Relaxed structures from a DFT study of a Si dangling bond (backed by two Si and one O) near the interface of HfO2 on Si(001)

They can include metastable forms and reference structures, such as a clean host or a free molecule. Learned potentials proposed many of the starting structures, and made any amorphous part.

A periodic cell (H3Hf39O90Si104, charge -1), relaxed in r2SCAN:
236
Lattice="10.8885 0 0 0 10.8885 0 -0.3885 -0.5417 31.6355" pbc="T T T"
O 1.343 9.351 0.147
O 1.194 4.149 0.27
Si 7.646 8.388 0.379
Si 0.167 10.477 0.386
Si 5.377 10.723 0.429
Si 2.408 3.074 0.537
Si 10.87 5.192 0.64
Si 7.455 3.181 0.733
Si 5.837 4.975 0.712
Si 2.405 8.223 0.682
Si 1.238 1.314 1.67
Si 9.336 9.479 1.69
Si 6.547 1.343 1.848
Si 9.309 4.032 1.923
Si 3.981 4.108 1.919
Si 6.7 6.798 1.888
Si 3.938 9.509 1.873
Si 1.146 6.751 1.959
Si 8.025 -0.016 3.11
Si 10.732 2.607 3.142
Si 2.557 0.02 3.171
Si 5.289 8.13 3.224
Si 10.637 8.155 3.198
Si 5.224 2.665 3.281
Si 2.593 5.447 3.265
Si 8.055 5.477 3.292
Si 9.362 1.308 4.543
Si 1.198 4.021 4.529
Si 1.164 9.528 4.519
Si 6.673 9.521 4.527
Si 3.879 1.322 4.625
Si 6.632 4.07 4.574
Si 3.917 6.811 4.621
Si 9.388 6.81 4.652
Si 5.297 -0.035 5.92
Si 10.707 -0.032 5.927
Si 8.009 2.694 5.906
Si 10.764 5.405 5.929
Si 2.525 8.175 5.922
Si 7.994 8.174 5.947
Si 2.531 2.701 5.955
Si 5.274 5.424 5.955
Si 1.168 1.338 7.294
Si 6.645 1.339 7.293
Si 3.906 4.062 7.318
Si 9.37 4.058 7.268
Si 1.208 6.781 7.31
Si 6.639 6.803 7.294
Si 3.915 9.509 7.276
Si 9.357 9.511 7.321
Si 2.557 -0.014 8.626
Si 10.712 2.709 8.65
Si 8.018 5.435 8.619
Si 5.26 8.145 8.648
Si 7.995 -0.016 8.682
Si 5.28 2.697 8.667
Si 2.561 5.428 8.693
Si 10.716 8.136 8.67
Si 3.888 1.333 10.019
Si 9.366 1.362 10.025
Si 1.176 4.053 10.038
Si 6.664 4.094 9.988
Si 3.941 6.786 10.045
Si 9.355 6.764 10.032
Si 1.216 9.513 9.996
Si 6.603 9.502 10.027
Si -0.125 0.004 11.352
Si 5.235 -0.02 11.391
Si 2.537 2.689 11.402
Si 8.021 2.76 11.361
Si 5.308 5.41 11.394
Si 10.718 5.413 11.414
Si 7.946 8.101 11.369
Si 2.569 8.162 11.373
Si 6.587 1.438 12.647
Si 9.348 9.514 12.597
Si 3.938 4.035 12.733
Si 1.244 6.777 12.726
Si 1.189 1.343 12.816
Si 9.365 4.069 12.817
Si 6.631 6.742 12.826
Si 3.888 9.5 12.797
Si 8.021 0.092 13.841
Si 10.689 8.157 13.95
Si 2.651 5.423 14.099
Si 2.553 -0.012 14.203
Si -0.153 2.715 14.207
Si 5.291 2.726 14.152
Si 7.976 5.359 14.231
Si 5.228 8.109 14.156
Si 6.69 9.637 15.158
Si 9.147 1.42 15.395
Si 9.47 6.77 15.401
Si 1.107 9.443 15.418
Si 1.314 4.098 15.518
Si 3.987 1.316 15.577
Si 3.932 6.732 15.643
Si 6.658 3.952 15.651
Si 8.119 8.359 16.411
Si 10.303 -0.239 16.525
Si 1.986 7.644 16.644
Si 0.349 5.885 16.708
Si 5.589 0.022 16.791
Si 2.926 2.974 16.895
Si 7.776 2.403 17.145
Si 5.182 5.186 17.078
O 9.179 9.501 17.186
O 6.991 7.653 17.31
O 6.628 1.12 17.438
O 4.046 4.024 17.588
O 10.615 0.41 18.016
H 2.156 8.077 18.05
O 5.004 9.875 17.962
O 0.017 5.447 18.23
O 2.371 2.341 18.309
O 5.756 5.755 18.519
Hf 5.977 7.988 19.002
Hf 9.232 10.222 19.281
Hf 0.992 1.381 19.439
O 7.714 8.977 19.396
O 1.677 10.281 19.537
O 3.909 7.872 19.565
Hf 3.678 9.981 19.686
O 10.583 2.824 19.796
O 8.576 6.141 19.833
O 8.093 0.878 19.897
O 4.308 1.048 19.931
Hf 10.106 4.837 19.931
O 5.959 2.989 20.035
Hf 3.92 3.157 20.157
O 10.111 8.735 20.287
Hf 6.827 4.942 20.395
O 2.469 4.55 20.472
O 5.482 9.722 20.619
Hf 6.24 0.903 20.747
O 8.502 3.772 20.669
O 6.514 7.121 20.727
O 10.494 0.364 20.775
O 4.808 5.051 21.017
O 2.078 1.956 21.062
Hf 3.335 6.602 21.111
Hf 8.377 7.836 21.147
Hf 9.208 2.004 21.365
O 0.326 5.258 21.524
Hf 0.856 9.569 21.46
O 1.513 7.63 21.562
O 2.947 10.057 21.63
O 7.615 9.88 21.885
O 7.307 1.934 22.169
O 4.035 2.879 22.214
Hf 1.655 3.794 22.261
O 4.416 7.651 22.314
O 9.13 6.343 22.408
O 6.887 4.947 22.465
O 5.246 0.475 22.632
O -0.226 2.811 22.561
Hf 3.204 0.869 22.712
Hf 5.693 9.102 22.726
O 10.177 8.724 22.837
O 3.032 5.423 22.915
Hf 0.154 6.751 22.975
Hf 5.014 4.516 23.185
O 7.403 7.95 23.241
O 1.061 -0.272 23.265
O 9.214 0.759 23.395
O 2.04 2.242 23.671
Hf 8.616 9.743 23.698
O 0.861 5.032 24.044
Hf 7.823 5.999 23.993
Hf 0.21 1.465 24.076
Hf 6.783 1.481 24.07
O 1.637 7.719 24.331
O 5.99 3.242 24.377
O 6.662 10.349 24.428
O 3.305 -0.259 24.474
O 5.714 5.979 24.501
O 4.962 8.576 24.741
O 9.934 6.647 24.827
Hf 2.618 5.981 24.925
O 3.656 4.224 25.077
O 8.543 4.41 25.197
Hf 1.662 9.573 25.236
O 0.248 2.85 25.531
O 5.125 1.336 25.577
Hf 10.512 4.794 25.748
O 8.858 9.605 25.694
O 0.734 0.392 25.793
O 7.99 1.505 25.756
O 7.647 7.026 25.833
Hf 4.795 10.269 25.866
Hf 5.67 7.244 26.079
Hf 4.373 2.986 26.393
O 1.408 5.643 26.527
O 3.656 6.816 26.478
Hf 9.407 7.762 26.551
O 0.349 8.699 26.717
Hf 7.792 3.281 26.828
O 3.063 9.476 26.767
O 5.931 4.178 26.884
O 6.234 9.193 27.037
Hf 8.009 -0.139 27.293
Hf 0.477 1.817 27.349
O 2.505 2.684 27.338
O 9.768 3.37 27.346
O 9.894 5.982 27.498
O 4.498 0.322 27.925
O 9.822 0.483 27.853
O 7.102 1.699 28.01
Hf 2.318 6.651 28.093
O 6.109 6.727 28.105
O 8.897 8.885 28.205
O 1.436 0.21 28.544
O 7.822 4.324 28.729
O 3.667 5.284 28.674
Hf -0.068 9.708 28.673
O 4.731 2.947 28.765
Hf 3.127 9.918 28.772
Hf 5.851 4.882 28.868
Hf 10.08 4.616 29.006
O 1.649 8.447 28.981
O 0.524 2.965 29.085
Hf 2.499 3.613 29.149
O 6.945 -0.446 29.176
O 1.192 5.356 29.17
Hf 6.381 8.477 29.162
Hf 5.636 1.16 29.265
O 4.404 8.468 29.26
O 7.497 7.363 30.489
O 10.214 10.228 30.504
O 4.456 -0.005 30.658
O 2.775 2.429 30.737
O 5.372 4.865 30.791
H 7.279 2.294 30.89
O 9.772 5.113 30.904
H 2.671 6.999 31.165
O 6.106 9.032 31.589

A periodic cell (H3Hf39O90Si104, charge -1), relaxed in r2SCAN:
236
Lattice="10.8885 0 0 0 10.8885 0 -0.3885 -0.5417 31.6355" pbc="T T T"
O 1.337 9.345 0.149
O 1.197 4.145 0.263
Si 7.643 8.38 0.372
Si 0.167 10.475 0.393
Si 5.368 10.714 0.425
Si 2.41 3.069 0.532
Si 10.874 5.185 0.646
Si 7.453 3.174 0.727
Si 5.835 4.969 0.714
Si 2.401 8.217 0.678
Si 1.243 1.308 1.67
Si 9.334 9.47 1.685
Si 6.547 1.334 1.84
Si 9.312 4.02 1.919
Si 3.981 4.1 1.918
Si 6.703 6.791 1.886
Si 3.937 9.498 1.871
Si 1.15 6.743 1.961
Si 8.024 -0.027 3.104
Si 10.736 2.597 3.14
Si 2.559 0.011 3.17
Si 5.291 8.12 3.222
Si 10.637 8.146 3.195
Si 5.225 2.655 3.276
Si 2.595 5.437 3.266
Si 8.059 5.467 3.288
Si 9.366 1.294 4.535
Si 1.201 4.009 4.527
Si 1.166 9.517 4.516
Si 6.677 9.509 4.523
Si 3.884 1.311 4.622
Si 6.635 4.059 4.567
Si 3.922 6.798 4.618
Si 9.392 6.798 4.65
Si 5.303 -0.046 5.913
Si 10.711 -0.043 5.924
Si 8.012 2.679 5.895
Si 10.766 5.391 5.926
Si 2.529 8.164 5.917
Si 7.997 8.162 5.944
Si 2.535 2.689 5.952
Si 5.278 5.41 5.951
Si 1.174 1.325 7.292
Si 6.652 1.324 7.287
Si 3.911 4.049 7.316
Si 9.373 4.038 7.26
Si 1.214 6.767 7.304
Si 6.643 6.789 7.291
Si 3.923 9.497 7.27
Si 9.362 9.498 7.317
Si 2.567 -0.028 8.622
Si 10.717 2.695 8.645
Si 8.021 5.411 8.609
Si 5.264 8.133 8.643
Si 8 -0.03 8.679
Si 5.289 2.68 8.66
Si 2.566 5.416 8.69
Si 10.723 8.121 8.662
Si 3.903 1.318 10.013
Si 9.374 1.346 10.019
Si 1.187 4.034 10.031
Si 6.667 4.074 9.982
Si 9.365 6.737 10.013
Si 3.952 6.771 10.042
Si 1.228 9.496 9.988
Si 6.61 9.487 10.023
Si -0.116 -0.017 11.335
Si 7.955 8.064 11.339
Si 5.253 -0.026 11.391
Si 2.556 2.682 11.385
Si 8.022 2.738 11.352
Si 5.302 5.381 11.382
Si 10.733 5.402 11.407
Si 2.579 8.148 11.369
Si 9.372 9.455 12.559
Si 6.602 1.43 12.666
Si 3.947 4.011 12.739
Si 1.262 6.76 12.726
Si 1.211 1.327 12.782
Si 9.373 4.052 12.801
Si 6.635 6.716 12.796
Si 3.9 9.489 12.793
Si 8.03 0.022 13.8
Si 10.71 8.144 13.936
Si 2.662 5.41 14.078
Si 5.242 8.077 14.136
Si 2.556 -0.014 14.195
Si -0.095 2.726 14.168
Si 5.344 2.683 14.214
Si 8.009 5.382 14.21
Si 6.696 9.602 15.146
Si 9.3 1.286 15.277
Si 9.495 6.776 15.404
Si 1.134 9.418 15.418
Si 1.333 4.103 15.522
Si 3.977 1.307 15.591
Si 3.93 6.724 15.635
Si 6.601 4.104 15.657
Si 7.234 1.915 16.111
Si 8.125 8.343 16.421
Si 2.001 7.624 16.637
Si 10.355 10.592 16.552
Si 0.359 5.88 16.708
Si 5.523 -0.069 16.765
Si 2.927 2.977 16.903
Si 5.138 5.241 17.125
O 9.187 9.493 17.197
O 7.006 7.652 17.343
O 6.618 1.033 17.424
O 4.047 4.033 17.61
O 10.604 0.429 18.018
H 2.204 8.087 18.03
O 4.976 9.823 17.978
O -0.017 5.44 18.224
O 2.368 2.363 18.325
O 5.723 5.792 18.562
Hf 5.968 8.012 19.02
Hf 9.209 10.256 19.283
Hf 0.981 1.411 19.448
O 7.699 9.01 19.409
O 1.662 10.31 19.549
O 3.895 7.894 19.598
Hf 3.662 9.999 19.706
O 10.565 2.86 19.775
O 8.567 6.18 19.848
O 8.078 0.924 19.884
O 4.305 1.072 19.92
O 5.945 3.032 20.041
Hf 10.103 4.884 19.951
Hf 3.909 3.184 20.158
O 10.1 8.774 20.29
Hf 6.809 4.988 20.434
O 2.461 4.577 20.479
O 8.481 3.795 20.614
O 5.473 9.756 20.632
Hf 6.23 0.938 20.748
O 10.473 0.402 20.779
O 6.507 7.162 20.76
O 4.796 5.085 21.048
O 2.065 1.981 21.068
Hf 3.321 6.633 21.135
Hf 8.376 7.878 21.166
Hf 9.195 2.038 21.358
O 0.329 5.292 21.54
Hf 0.839 9.601 21.468
O 1.499 7.665 21.577
O 2.934 10.088 21.643
O 7.616 9.91 21.889
O 7.301 1.971 22.169
O 4.017 2.908 22.22
Hf 1.652 3.821 22.273
O 4.4 7.686 22.337
O 9.123 6.367 22.417
O 6.887 4.961 22.486
O 5.239 0.51 22.637
O -0.239 2.842 22.555
Hf 3.196 0.898 22.726
Hf 5.69 9.13 22.734
O 10.16 8.749 22.839
O 3.018 5.449 22.933
Hf 0.146 6.781 22.992
Hf 5 4.542 23.203
O 1.042 -0.242 23.272
O 7.402 7.982 23.256
O 9.196 0.794 23.406
O 2.026 2.271 23.679
Hf 8.607 9.774 23.713
Hf 7.819 6.028 24.009
Hf 0.193 1.496 24.081
Hf 6.782 1.507 24.075
O 0.85 5.059 24.058
O 1.626 7.747 24.344
O 5.975 3.261 24.384
O 6.655 10.377 24.427
O 3.294 -0.227 24.484
O 5.711 6.007 24.509
O 9.924 6.675 24.838
O 4.956 8.607 24.751
Hf 2.607 6.009 24.942
O 3.652 4.254 25.088
O 8.536 4.436 25.209
Hf 1.651 9.602 25.25
O 0.237 2.877 25.536
O 5.125 1.358 25.592
O 8.847 9.632 25.706
O 0.719 0.421 25.795
O 7.981 1.529 25.767
Hf 10.505 4.822 25.762
O 7.64 7.053 25.845
Hf 4.782 10.295 25.881
Hf 5.663 7.273 26.088
Hf 4.372 3.01 26.403
O 1.402 5.673 26.544
O 3.651 6.845 26.488
Hf 9.399 7.789 26.566
O 0.338 8.73 26.723
Hf 7.791 3.302 26.842
O 3.05 9.507 26.776
O 5.933 4.2 26.89
O 6.223 9.217 27.047
Hf 8.001 -0.117 27.309
O 2.499 2.709 27.341
Hf 0.472 1.843 27.355
O 9.767 3.397 27.356
O 9.887 6.01 27.51
O 4.491 0.342 27.938
O 9.814 0.511 27.863
O 7.096 1.719 28.026
Hf 2.325 6.679 28.114
O 6.105 6.748 28.109
O 8.89 8.912 28.215
O 1.43 0.235 28.547
O 7.821 4.344 28.739
O 3.668 5.302 28.681
Hf -0.074 9.735 28.68
O 4.727 2.967 28.762
Hf 3.12 9.944 28.792
Hf 5.851 4.904 28.875
Hf 10.082 4.641 29.017
O 1.638 8.474 28.989
O 0.523 2.989 29.091
O 6.932 -0.428 29.189
Hf 2.499 3.632 29.155
O 1.193 5.381 29.181
O 4.38 8.465 29.246
Hf 6.363 8.493 29.174
Hf 5.63 1.182 29.279
O 7.489 7.36 30.478
O 10.214 10.241 30.513
O 4.437 -0.016 30.653
O 2.779 2.429 30.73
O 5.365 4.867 30.794
H 7.269 2.294 30.881
O 9.772 5.121 30.916
H 2.663 6.998 31.156
O 6.095 9.022 31.571

A periodic cell (H3Hf39O90Si104, net moment 1 μB), relaxed in r2SCAN:
236
Lattice="10.8885 0 0 0 10.8885 0 -0.3885 -0.5417 31.6355" pbc="T T T"
O 1.33 9.349 0.151
O 1.191 4.148 0.265
Si 7.638 8.383 0.373
Si 0.161 10.48 0.392
Si 5.361 10.713 0.42
Si 2.406 3.074 0.531
Si 10.869 5.189 0.642
Si 7.448 3.178 0.724
Si 5.83 4.973 0.712
Si 2.394 8.219 0.677
Si 1.237 1.313 1.668
Si 9.327 9.476 1.684
Si 6.538 1.337 1.833
Si 9.305 4.025 1.915
Si 3.976 4.105 1.917
Si 6.697 6.794 1.885
Si 3.929 9.501 1.869
Si 1.142 6.746 1.959
Si 8.015 -0.02 3.101
Si 10.728 2.602 3.136
Si 2.552 0.015 3.166
Si 5.284 8.123 3.219
Si 10.629 8.151 3.192
Si 5.22 2.658 3.274
Si 2.588 5.441 3.263
Si 8.053 5.47 3.286
Si 9.357 1.302 4.533
Si 1.193 4.014 4.522
Si 1.158 9.522 4.512
Si 6.668 9.515 4.519
Si 3.876 1.315 4.619
Si 6.63 4.062 4.566
Si 3.914 6.804 4.615
Si 9.385 6.803 4.646
Si 5.293 -0.043 5.911
Si 10.701 -0.038 5.917
Si 2.527 2.694 5.945
Si 8.007 2.687 5.898
Si 5.271 5.415 5.945
Si 10.76 5.398 5.921
Si 2.52 8.168 5.913
Si 7.989 8.167 5.937
Si 1.165 1.33 7.283
Si 6.642 1.329 7.282
Si 9.37 4.05 7.261
Si 3.903 4.053 7.307
Si 1.205 6.773 7.3
Si 6.635 6.795 7.284
Si 3.912 9.5 7.268
Si 9.353 9.503 7.309
Si 2.552 -0.023 8.615
Si 10.713 2.7 8.642
Si 8.015 5.426 8.607
Si 5.256 8.135 8.638
Si 7.991 -0.027 8.67
Si 5.278 2.686 8.652
Si 2.559 5.419 8.681
Si 10.712 8.128 8.656
Si 3.888 1.322 10.005
Si 9.363 1.351 10.01
Si 1.181 4.044 10.03
Si 6.66 4.082 9.971
Si 3.936 6.776 10.034
Si 9.354 6.755 10.017
Si 1.213 9.501 9.983
Si 6.601 9.491 10.017
Si -0.131 -0.008 11.334
Si 8.018 2.751 11.343
Si 5.229 -0.034 11.378
Si 2.544 2.676 11.392
Si 5.306 5.395 11.375
Si 10.721 5.409 11.4
Si 7.945 8.087 11.356
Si 2.563 8.152 11.361
Si 6.584 1.43 12.629
Si 9.354 9.493 12.583
Si 3.939 4.032 12.726
Si 1.242 6.77 12.72
Si 1.192 1.324 12.791
Si 9.365 4.059 12.792
Si 6.624 6.726 12.804
Si 3.882 9.486 12.785
Si 7.988 0.045 13.81
Si 10.69 8.148 13.953
Si 5.279 2.696 14.142
Si 2.646 5.414 14.092
Si 5.218 8.082 14.137
Si 2.542 -0.029 14.188
Si -0.127 2.728 14.169
Si 7.999 5.37 14.207
Si 6.681 9.591 15.148
Si 9.242 1.323 15.307
Si 9.47 6.769 15.409
Si 1.121 9.418 15.425
Si 1.312 4.094 15.515
Si 3.959 1.304 15.564
Si 6.603 4.032 15.621
Si 3.921 6.725 15.636
Si 8.111 8.342 16.432
Si 10.329 10.598 16.555
Si 5.54 -0.026 16.743
Si 0.339 5.87 16.715
Si 1.984 7.621 16.657
Si 7.684 2.287 16.797
Si 2.91 2.965 16.891
Si 5.141 5.21 17.106
O 9.175 9.488 17.195
O 6.626 1.101 17.316
O 6.975 7.65 17.326
O 4.029 4.021 17.57
O 10.591 0.422 18.017
O 4.992 9.883 17.958
H 2.164 8.054 18.061
O -0.013 5.427 18.228
O 2.348 2.328 18.288
O 5.725 5.766 18.534
Hf 5.966 8.005 19.03
Hf 9.217 10.24 19.3
O 7.706 8.992 19.398
Hf 0.985 1.404 19.457
O 1.664 10.3 19.54
O 3.899 7.894 19.574
Hf 3.667 10.003 19.702
O 10.564 2.846 19.773
O 8.57 6.16 19.839
O 8.074 0.914 19.863
O 4.322 1.066 19.922
O 5.963 3.02 20.024
Hf 10.105 4.867 19.963
Hf 3.93 3.175 20.196
O 10.105 8.753 20.296
Hf 6.82 4.964 20.435
O 2.471 4.564 20.477
O 8.493 3.783 20.642
O 5.481 9.733 20.616
O 6.51 7.137 20.742
O 10.474 0.386 20.777
Hf 6.238 0.903 20.765
O 4.806 5.067 21.046
O 2.077 1.974 21.064
Hf 3.329 6.624 21.131
Hf 8.376 7.859 21.165
Hf 9.2 2.02 21.371
O 0.339 5.287 21.538
Hf 0.85 9.589 21.472
O 1.513 7.655 21.572
O 2.944 10.077 21.632
O 7.621 9.912 21.876
O 7.302 1.95 22.174
O 4.038 2.889 22.232
Hf 1.655 3.819 22.278
O 4.412 7.677 22.324
O 9.132 6.361 22.41
O 6.895 4.953 22.486
O 5.237 0.48 22.637
O -0.233 2.835 22.55
Hf 3.192 0.878 22.739
Hf 5.692 9.123 22.745
O 10.178 8.748 22.844
O 3.028 5.444 22.927
Hf 0.155 6.777 22.994
Hf 5.011 4.539 23.214
O 7.411 7.977 23.238
O 1.066 -0.234 23.257
O 9.212 0.785 23.395
O 2.032 2.271 23.677
Hf 8.616 9.769 23.71
Hf 7.831 6.021 24.01
Hf 0.201 1.492 24.084
Hf 6.784 1.5 24.087
O 0.859 5.053 24.055
O 1.634 7.743 24.339
O 5.983 3.258 24.394
O 6.671 10.368 24.424
O 3.298 -0.237 24.489
O 5.724 6.005 24.506
O 4.964 8.603 24.747
O 9.932 6.67 24.833
Hf 2.615 6.005 24.944
O 3.662 4.253 25.085
O 8.543 4.432 25.207
Hf 1.656 9.591 25.261
O 0.247 2.873 25.536
O 5.13 1.349 25.589
O 8.862 9.63 25.7
O 0.723 0.413 25.791
O 7.993 1.526 25.761
Hf 10.514 4.817 25.763
O 7.649 7.057 25.835
Hf 4.783 10.287 25.889
Hf 5.673 7.269 26.09
Hf 4.382 3.007 26.402
O 1.409 5.672 26.543
O 3.659 6.844 26.484
Hf 9.408 7.785 26.566
O 0.348 8.721 26.727
Hf 7.798 3.3 26.843
O 3.054 9.501 26.781
O 5.939 4.199 26.89
O 6.229 9.211 27.044
Hf 8.011 -0.122 27.306
O 2.509 2.706 27.338
Hf 0.48 1.839 27.356
O 9.775 3.395 27.354
O 9.892 6.005 27.506
O 4.496 0.336 27.937
O 9.821 0.509 27.861
O 7.098 1.712 28.016
Hf 2.335 6.681 28.114
O 6.118 6.744 28.105
O 8.897 8.91 28.211
O 1.436 0.233 28.546
O 7.826 4.337 28.738
O 3.677 5.3 28.674
Hf -0.068 9.733 28.685
O 4.735 2.963 28.761
Hf 3.125 9.943 28.803
Hf 5.858 4.901 28.875
Hf 10.092 4.639 29.016
O 1.643 8.475 28.995
O 0.532 2.988 29.088
O 6.937 -0.433 29.186
Hf 2.508 3.632 29.152
O 1.202 5.381 29.179
O 4.382 8.454 29.238
Hf 6.366 8.489 29.172
Hf 5.637 1.177 29.275
O 7.489 7.36 30.481
O 10.211 10.247 30.512
O 4.429 -0.024 30.644
O 2.78 2.434 30.733
O 5.361 4.87 30.793
H 7.27 2.297 30.879
O 9.771 5.126 30.912
H 2.658 7 31.157
O 6.089 9.022 31.572

A periodic cell (H3Hf39O90Si104, charge +1), relaxed in r2SCAN:
236
Lattice="10.8885 0 0 0 10.8885 0 -0.3885 -0.5417 31.6355" pbc="T T T"
O 1.33 9.347 0.156
O 1.199 4.147 0.267
Si 7.641 8.378 0.372
Si 0.163 10.479 0.399
Si 5.362 10.708 0.421
Si 2.413 3.07 0.529
Si 10.876 5.186 0.647
Si 7.452 3.176 0.721
Si 5.832 4.969 0.715
Si 2.395 8.216 0.675
Si 1.243 1.311 1.668
Si 9.329 9.472 1.685
Si 6.543 1.333 1.829
Si 9.31 4.019 1.914
Si 3.982 4.099 1.919
Si 6.702 6.789 1.885
Si 3.933 9.494 1.868
Si 1.148 6.743 1.961
Si 8.019 -0.024 3.098
Si 10.734 2.598 3.133
Si 2.557 0.011 3.163
Si 5.288 8.118 3.215
Si 10.634 8.147 3.19
Si 5.227 2.652 3.272
Si 2.594 5.437 3.261
Si 8.059 5.466 3.282
Si 9.363 1.298 4.528
Si 1.199 4.01 4.517
Si 1.164 9.518 4.507
Si 6.672 9.51 4.513
Si 3.883 1.309 4.614
Si 6.638 4.058 4.561
Si 3.92 6.799 4.611
Si 9.391 6.798 4.642
Si 5.298 -0.05 5.905
Si 10.707 -0.042 5.91
Si 2.533 2.689 5.938
Si 8.016 2.683 5.894
Si 5.278 5.41 5.938
Si 10.768 5.393 5.914
Si 2.527 8.164 5.906
Si 7.994 8.163 5.929
Si 1.172 1.324 7.274
Si 6.649 1.323 7.27
Si 3.91 4.048 7.296
Si 9.383 4.045 7.257
Si 1.212 6.768 7.291
Si 6.642 6.789 7.274
Si 3.918 9.493 7.261
Si 9.359 9.498 7.299
Si 2.557 -0.03 8.604
Si 5.284 2.678 8.637
Si 10.728 2.695 8.638
Si 8.023 5.422 8.595
Si 5.263 8.127 8.63
Si 10.718 8.124 8.643
Si 7.996 -0.032 8.656
Si 2.567 5.414 8.669
Si 3.897 1.315 9.989
Si 9.368 1.344 9.994
Si 1.199 4.041 10.026
Si 6.665 4.075 9.952
Si 3.939 6.77 10.024
Si 9.362 6.751 10.003
Si 1.217 9.495 9.971
Si 6.608 9.486 10.002
Si -0.128 -0.013 11.318
Si 8.024 2.746 11.321
Si 7.95 8.083 11.338
Si 5.227 -0.048 11.363
Si 2.568 2.667 11.387
Si 5.317 5.388 11.357
Si 10.733 5.411 11.386
Si 2.563 8.143 11.35
Si 6.596 1.414 12.6
Si 9.374 9.471 12.569
Si 3.962 4.033 12.725
Si 1.251 6.761 12.717
Si 1.202 1.316 12.766
Si 9.37 4.056 12.763
Si 6.625 6.727 12.78
Si 3.881 9.475 12.774
Si 7.967 -0.002 13.778
Si 10.699 8.136 13.957
Si -0.101 2.746 14.128
Si 5.294 2.652 14.14
Si 2.651 5.404 14.09
Si 5.21 8.063 14.121
Si 2.533 -0.042 14.17
Si 8.026 5.393 14.17
Si 6.669 9.56 15.142
Si 9.312 1.276 15.23
Si 9.468 6.773 15.419
Si 1.119 9.416 15.43
Si 1.306 4.096 15.511
Si 3.932 1.294 15.552
Si 6.578 4.139 15.602
Si 3.904 6.73 15.633
Si 7.529 2.192 16.383
Si 8.094 8.329 16.45
Si 10.325 10.573 16.583
Si 5.492 -0.064 16.711
Si 0.327 5.861 16.725
Si 1.971 7.619 16.669
Si 2.888 2.954 16.883
Si 5.084 5.234 17.136
O 6.617 1.12 17.193
O 9.16 9.482 17.198
O 6.951 7.644 17.335
O 4.01 4.011 17.546
O 10.562 0.432 18.019
O 4.986 9.895 17.959
H 2.169 8.041 18.072
O -0.031 5.409 18.228
O 2.315 2.3 18.255
O 5.685 5.771 18.548
Hf 5.956 8.01 19.062
Hf 9.204 10.248 19.324
O 7.703 8.991 19.398
Hf 0.98 1.413 19.477
O 1.651 10.306 19.541
O 3.89 7.904 19.581
Hf 3.654 10.014 19.722
O 10.55 2.852 19.765
O 8.562 6.159 19.843
O 8.056 0.929 19.85
O 4.332 1.072 19.922
O 5.97 3.034 20.029
Hf 10.101 4.874 19.987
Hf 3.945 3.179 20.249
O 10.101 8.756 20.304
O 2.478 4.567 20.487
Hf 6.821 4.964 20.474
O 5.48 9.728 20.614
O 8.494 3.787 20.661
O 10.46 0.392 20.783
Hf 6.237 0.891 20.786
O 6.508 7.136 20.757
O 2.08 1.984 21.069
O 4.808 5.07 21.077
Hf 3.323 6.629 21.152
Hf 8.378 7.865 21.181
Hf 9.194 2.02 21.391
O 0.346 5.298 21.548
Hf 0.842 9.591 21.485
O 1.513 7.663 21.582
O 2.939 10.083 21.637
O 7.627 9.922 21.869
O 7.294 1.948 22.187
O 4.047 2.884 22.262
Hf 1.652 3.83 22.297
O 4.409 7.687 22.334
O 9.134 6.364 22.413
O 6.901 4.949 22.51
O 5.228 0.466 22.646
O -0.236 2.843 22.551
Hf 3.181 0.872 22.769
O 10.179 8.756 22.85
Hf 5.693 9.126 22.766
O 3.025 5.451 22.94
Hf 0.156 6.785 23.01
Hf 5.011 4.549 23.247
O 7.417 7.988 23.24
O 1.069 -0.216 23.256
O 9.216 0.793 23.395
O 2.026 2.281 23.685
Hf 8.616 9.779 23.723
Hf 7.839 6.029 24.028
Hf 0.197 1.501 24.098
Hf 6.781 1.506 24.109
O 0.856 5.059 24.065
O 1.631 7.751 24.349
O 5.983 3.266 24.419
O 6.681 10.372 24.425
O 3.291 -0.234 24.506
O 5.731 6.019 24.516
O 9.929 6.678 24.841
O 4.967 8.616 24.756
Hf 2.612 6.015 24.963
O 3.667 4.266 25.098
O 8.545 4.441 25.219
Hf 1.65 9.592 25.287
O 0.249 2.882 25.546
O 5.128 1.349 25.598
O 8.871 9.64 25.707
O 0.717 0.418 25.796
O 7.999 1.534 25.767
Hf 10.515 4.824 25.778
O 7.651 7.072 25.842
Hf 4.775 10.292 25.912
Hf 5.675 7.279 26.105
Hf 4.389 3.014 26.415
O 3.661 6.858 26.492
O 1.41 5.684 26.556
Hf 9.408 7.792 26.582
O 0.35 8.725 26.741
O 3.049 9.508 26.798
Hf 7.802 3.309 26.858
O 5.944 4.211 26.899
O 6.228 9.219 27.052
Hf 8.014 -0.115 27.319
O 2.512 2.716 27.344
Hf 0.483 1.847 27.37
O 9.779 3.404 27.364
O 9.891 6.013 27.515
O 4.494 0.341 27.949
O 9.821 0.519 27.873
O 7.094 1.717 28.018
Hf 2.343 6.695 28.132
O 6.125 6.752 28.112
O 8.895 8.921 28.22
O 1.435 0.241 28.554
O 7.829 4.34 28.748
O 3.682 5.309 28.68
Hf -0.068 9.742 28.699
O 4.738 2.97 28.761
Hf 3.125 9.952 28.829
Hf 5.863 4.91 28.885
Hf 10.098 4.647 29.027
O 1.641 8.487 29.012
O 0.538 2.997 29.097
O 6.935 -0.426 29.195
Hf 2.514 3.641 29.158
O 1.206 5.391 29.188
O 4.375 8.449 29.236
Hf 6.362 8.496 29.183
Hf 5.638 1.185 29.285
O 7.489 7.357 30.481
O 10.209 10.254 30.523
O 4.423 -0.032 30.646
O 2.789 2.433 30.733
O 5.356 4.87 30.799
H 7.274 2.296 30.877
O 9.773 5.129 30.922
H 2.659 6.997 31.155
O 6.089 9.017 31.57
